Relaxed structures: Ir(111) on LiCl(001) (rock salt structure)

The metal film is strained to fit the substrate, and the learned potential PET-MAD placed it. DFT then relaxed the substrate's upper half and the film's two nearest planes, with the rest of the film rigid.

The substrate's slab alone (24 Cl and 24 Li atoms), relaxed in r2SCAN+rVV10:
48
Lattice="3.592 7.184 0 -7.184 7.184 0 0 0 28.3946" pbc="T T F"
Cl -1.797 5.385 5.5
Cl 1.795 5.385 5.5
Cl -5.389 8.977 5.5
Cl -1.797 8.977 5.5
Cl 1.795 8.977 5.5
Cl -1.797 12.569 5.5
Li -0.002 3.589 5.667
Li -3.594 7.181 5.667
Li -0.002 7.181 5.667
Li 3.59 7.181 5.667
Li -3.594 10.773 5.667
Li -0.002 10.773 5.667
Cl 0 0 8.105
Li -1.796 1.796 8.105
Cl -3.592 3.592 8.105
Cl 0 3.592 8.105
Li -5.388 5.388 8.105
Li -1.796 5.388 8.105
Li 1.796 5.388 8.105
Cl -3.592 7.184 8.105
Cl 0 7.184 8.105
Li -5.388 8.98 8.105
Li -1.796 8.98 8.105
Cl -3.592 10.776 8.105
Cl -1.802 5.384 10.638
Cl 1.79 5.385 10.638
Cl -5.394 8.976 10.638
Cl -1.801 8.976 10.638
Cl 1.79 8.976 10.638
Cl -1.802 12.568 10.638
Li -0.006 3.588 10.696
Li -3.598 7.18 10.696
Li -0.006 7.18 10.696
Li 3.586 7.18 10.696
Li -3.598 10.772 10.696
Li -0.006 10.772 10.696
Li -1.8 5.385 13.073
Li 1.792 5.385 13.073
Li -5.392 8.977 13.073
Li -1.8 8.977 13.073
Li 1.792 8.977 13.073
Li -1.8 12.569 13.073
Cl -0.007 3.588 13.239
Cl -3.599 7.18 13.239
Cl -0.007 7.18 13.239
Cl 3.585 7.18 13.239
Cl -3.599 10.772 13.239
Cl -0.007 10.772 13.239

The strained film alone (48 Ir atoms), relaxed in r2SCAN+rVV10:
48
Lattice="3.592 7.184 0 -7.184 7.184 0 0 0 28.3946" pbc="T T F"
Ir 0.193 1.643 15.559
Ir -3.998 4.038 15.559
Ir -1.304 4.038 15.559
Ir 1.39 4.038 15.559
Ir -5.495 6.433 15.559
Ir -2.801 6.433 15.559
Ir -0.107 6.433 15.559
Ir 2.587 6.433 15.559
Ir -4.297 8.827 15.559
Ir -1.603 8.827 15.559
Ir 1.091 8.827 15.559
Ir -3.1 11.222 15.559
Ir -2.634 3.228 17.723
Ir 0.06 3.228 17.723
Ir -4.131 5.622 17.723
Ir -1.437 5.622 17.723
Ir 1.257 5.622 17.723
Ir -5.627 8.017 17.723
Ir -2.933 8.017 17.723
Ir -0.239 8.017 17.723
Ir 2.455 8.017 17.723
Ir -4.43 10.412 17.723
Ir -1.736 10.412 17.723
Ir -3.232 12.806 17.723
Ir -1.266 2.415 19.891
Ir -2.762 4.809 19.891
Ir -0.068 4.809 19.891
Ir -6.953 7.204 19.891
Ir -4.259 7.204 19.891
Ir -1.565 7.204 19.891
Ir 1.129 7.204 19.891
Ir -5.756 9.599 19.891
Ir -3.062 9.599 19.891
Ir -0.368 9.599 19.891
Ir -4.558 11.993 19.891
Ir -1.864 11.993 19.891
Ir 0.131 1.617 22.104
Ir -1.365 4.011 22.104
Ir 1.329 4.011 22.104
Ir -5.556 6.406 22.104
Ir -2.862 6.406 22.104
Ir -0.168 6.406 22.104
Ir 2.526 6.406 22.104
Ir -4.359 8.801 22.104
Ir -1.665 8.801 22.104
Ir 1.029 8.801 22.104
Ir -3.161 11.195 22.104
Ir -0.467 11.195 22.104
